Relaxed structures: V(110) on LiF(110) (rock salt structure)

The metal film is strained to fit the substrate, and the learned potential PET-MAD placed it. DFT then relaxed the substrate's upper half and the film's two nearest planes, with the rest of the film rigid.

The interface (36 F, 36 Li and 44 V atoms), relaxed in r2SCAN+rVV10:
116
Lattice="2.8095 3.9732 0 -11.238 7.9465 0 0 0 26.7945" pbc="T T F"
F -0.003 1.988 5.5
F -5.622 5.961 5.5
F -2.813 5.961 5.5
F -0.003 5.961 5.5
F -8.432 9.934 5.5
F -5.622 9.934 5.5
Li -2.81 3.967 5.62
Li -0.001 3.967 5.62
Li -8.429 7.94 5.62
Li -5.62 7.94 5.62
Li -2.81 7.94 5.62
Li -8.429 11.913 5.62
Li -1.409 1.984 6.802
Li 1.401 1.984 6.802
Li -7.028 5.957 6.802
Li -4.218 5.957 6.802
Li -1.409 5.957 6.802
Li -7.028 9.931 6.802
F -4.217 3.974 6.854
F -1.407 3.974 6.854
F 1.402 3.974 6.854
F -9.836 7.948 6.854
F -7.026 7.948 6.854
F -4.217 7.948 6.854
Li 0 0 8.313
F -2.81 1.987 8.313
F 0 1.987 8.313
Li -5.619 3.973 8.313
Li -2.809 3.973 8.313
Li 0 3.973 8.313
F -8.428 5.96 8.313
F -5.619 5.96 8.313
F -2.809 5.96 8.313
Li -8.429 7.947 8.313
Li -5.619 7.947 8.313
F -8.428 9.933 8.313
Li 1.4 1.978 9.65
Li -1.405 1.987 9.67
F -4.213 3.979 9.673
F -1.397 3.985 9.713
F 1.399 3.962 9.714
Li -7.024 5.96 9.672
Li -4.21 5.969 9.668
Li -1.401 5.97 9.65
F -9.835 7.941 9.682
F -7.028 7.932 9.727
F -4.214 7.961 9.725
Li -7.028 9.921 9.671
F -2.76 1.995 11.106
F -0.049 1.98 11.105
Li -5.59 3.977 11.117
Li -2.781 3.992 11.131
Li -0.001 3.975 11.143
Li 2.782 3.959 11.137
F -5.605 6.002 11.147
F -2.816 5.967 11.082
Li -8.463 7.942 11.128
F -8.419 9.927 11.088
Li -5.62 7.944 11.205
F -5.639 9.889 11.153
Li -1.413 6.049 12.328
Li -9.827 9.858 12.322
F -4.159 3.933 12.376
Li -4.198 5.863 12.432
Li -7.022 5.951 12.421
F -9.892 8.002 12.404
Li -7.042 10.033 12.441
Li -1.407 1.986 12.454
F 1.342 3.81 12.54
F -1.336 4.139 12.545
F -7.182 7.867 12.565
F -4.059 8.01 12.565
V 1.185 3.52 14.62
V -1.164 4.401 14.619
V -7.841 7.87 14.615
V -3.37 7.993 14.623
V -3.754 3.052 14.943
V -10.256 8.822 14.901
V -3.413 5.556 15.109
V -5.73 6.585 15.089
V -5.484 9.277 15.085
V -7.81 10.301 15.114
V -1.38 1.973 15.151
V -0.09 2.716 17.001
V -2.422 3.736 16.999
V 2.453 4.177 16.994
V -4.75 4.809 17.004
V 0.121 5.195 17.001
V -7.013 5.944 17.014
V -2.159 6.276 16.999
V -9.273 7.082 17.003
V -4.45 7.367 17.016
V -6.761 8.497 17.018
V -9.053 9.584 17
V -1.391 1.971 19.127
V -3.689 3.054 19.127
V 1.163 3.415 19.127
V -1.135 4.499 19.127
V -3.434 5.583 19.127
V -5.733 6.666 19.127
V -8.031 7.75 19.127
V -3.179 8.111 19.127
V -10.33 8.834 19.127
V -5.477 9.195 19.127
V -7.776 10.278 19.127
V -0.114 2.693 21.231
V -2.412 3.777 21.231
V 2.44 4.138 21.231
V -4.711 4.86 21.231
V 0.142 5.221 21.231
V -7.01 5.944 21.231
V -2.157 6.305 21.231
V -9.308 7.027 21.231
V -4.456 7.389 21.231
V -6.754 8.472 21.231
V -9.053 9.556 21.231

The substrate's slab alone (36 F and 36 Li atoms), relaxed in r2SCAN+rVV10:
72
Lattice="2.8095 3.9732 0 -11.238 7.9465 0 0 0 26.7945" pbc="T T F"
F -0.003 1.988 5.5
F -5.622 5.961 5.5
F -2.813 5.961 5.5
F -0.003 5.961 5.5
F -8.432 9.934 5.5
F -5.622 9.934 5.5
Li -2.81 3.967 5.62
Li -0.001 3.967 5.62
Li -8.429 7.94 5.62
Li -5.62 7.94 5.62
Li -2.81 7.94 5.62
Li -8.429 11.913 5.62
Li -1.409 1.984 6.802
Li 1.401 1.984 6.802
Li -7.028 5.957 6.802
Li -4.218 5.957 6.802
Li -1.409 5.957 6.802
Li -7.028 9.931 6.802
F -4.217 3.974 6.854
F -1.407 3.974 6.854
F 1.402 3.974 6.854
F -9.836 7.948 6.854
F -7.026 7.948 6.854
F -4.217 7.948 6.854
Li 0 0 8.313
F -2.81 1.987 8.313
F 0 1.987 8.313
Li -5.619 3.973 8.313
Li -2.809 3.973 8.313
Li 0 3.973 8.313
F -8.428 5.96 8.313
F -5.619 5.96 8.313
F -2.809 5.96 8.313
Li -8.429 7.947 8.313
Li -5.619 7.947 8.313
F -8.428 9.933 8.313
Li -1.407 1.987 9.657
Li 1.403 1.987 9.657
F -4.216 3.973 9.681
F -1.406 3.973 9.681
F 1.403 3.973 9.681
Li -7.026 5.96 9.657
Li -4.216 5.96 9.657
Li -1.407 5.96 9.657
F -9.835 7.947 9.681
F -7.025 7.947 9.681
F -4.216 7.947 9.681
Li -7.026 9.933 9.657
F -0.003 1.987 11.12
F -5.622 5.96 11.12
F -2.812 5.96 11.12
F -0.003 5.96 11.12
F -8.431 9.933 11.12
F -5.622 9.933 11.12
Li -2.812 3.973 11.184
Li -0.003 3.973 11.184
Li 2.807 3.973 11.184
Li -8.431 7.946 11.184
Li -5.622 7.946 11.184
Li -2.812 7.946 11.184
Li -1.408 1.986 12.353
Li 1.402 1.986 12.353
Li -7.027 5.959 12.353
Li -4.217 5.959 12.353
Li -1.408 5.959 12.353
Li -7.027 9.933 12.353
F -4.218 3.973 12.469
F -1.408 3.973 12.469
F 1.401 3.973 12.469
F -9.837 7.946 12.469
F -7.027 7.946 12.469
F -4.218 7.946 12.469

The strained film alone (44 V atoms), relaxed in r2SCAN+rVV10:
44
Lattice="2.8095 3.9732 0 -11.238 7.9465 0 0 0 26.7945" pbc="T T F"
V -1.092 2.101 14.855
V -3.391 3.184 14.855
V 1.462 3.546 14.855
V -5.69 4.268 14.855
V -0.837 4.629 14.855
V -3.135 5.713 14.855
V -5.434 6.796 14.855
V -7.733 7.88 14.855
V -10.031 8.964 14.855
V -5.179 9.325 14.855
V -7.477 10.409 14.855
V -0.071 0.295 16.892
V 0.185 2.823 16.892
V -2.114 3.907 16.892
V -4.413 4.99 16.892
V 0.44 5.352 16.892
V -6.712 6.074 16.892
V -1.859 6.435 16.892
V -9.01 7.158 16.892
V -4.157 7.519 16.892
V -6.456 8.602 16.892
V -8.755 9.686 16.892
V -1.092 2.1 18.998
V -3.391 3.184 18.998
V 1.462 3.545 18.998
V -5.69 4.267 18.998
V -0.837 4.628 18.998
V -3.136 5.712 18.998
V -5.434 6.796 18.998
V -7.733 7.879 18.998
V -10.032 8.963 18.998
V -5.179 9.324 18.998
V -7.478 10.408 18.998
V -0.071 0.294 21.102
V 0.185 2.823 21.102
V -2.114 3.906 21.102
V -4.413 4.99 21.102
V 0.44 5.351 21.102
V -6.711 6.073 21.102
V -1.859 6.435 21.102
V -9.01 7.157 21.102
V -4.157 7.518 21.102
V -6.456 8.602 21.102
V -8.755 9.685 21.102
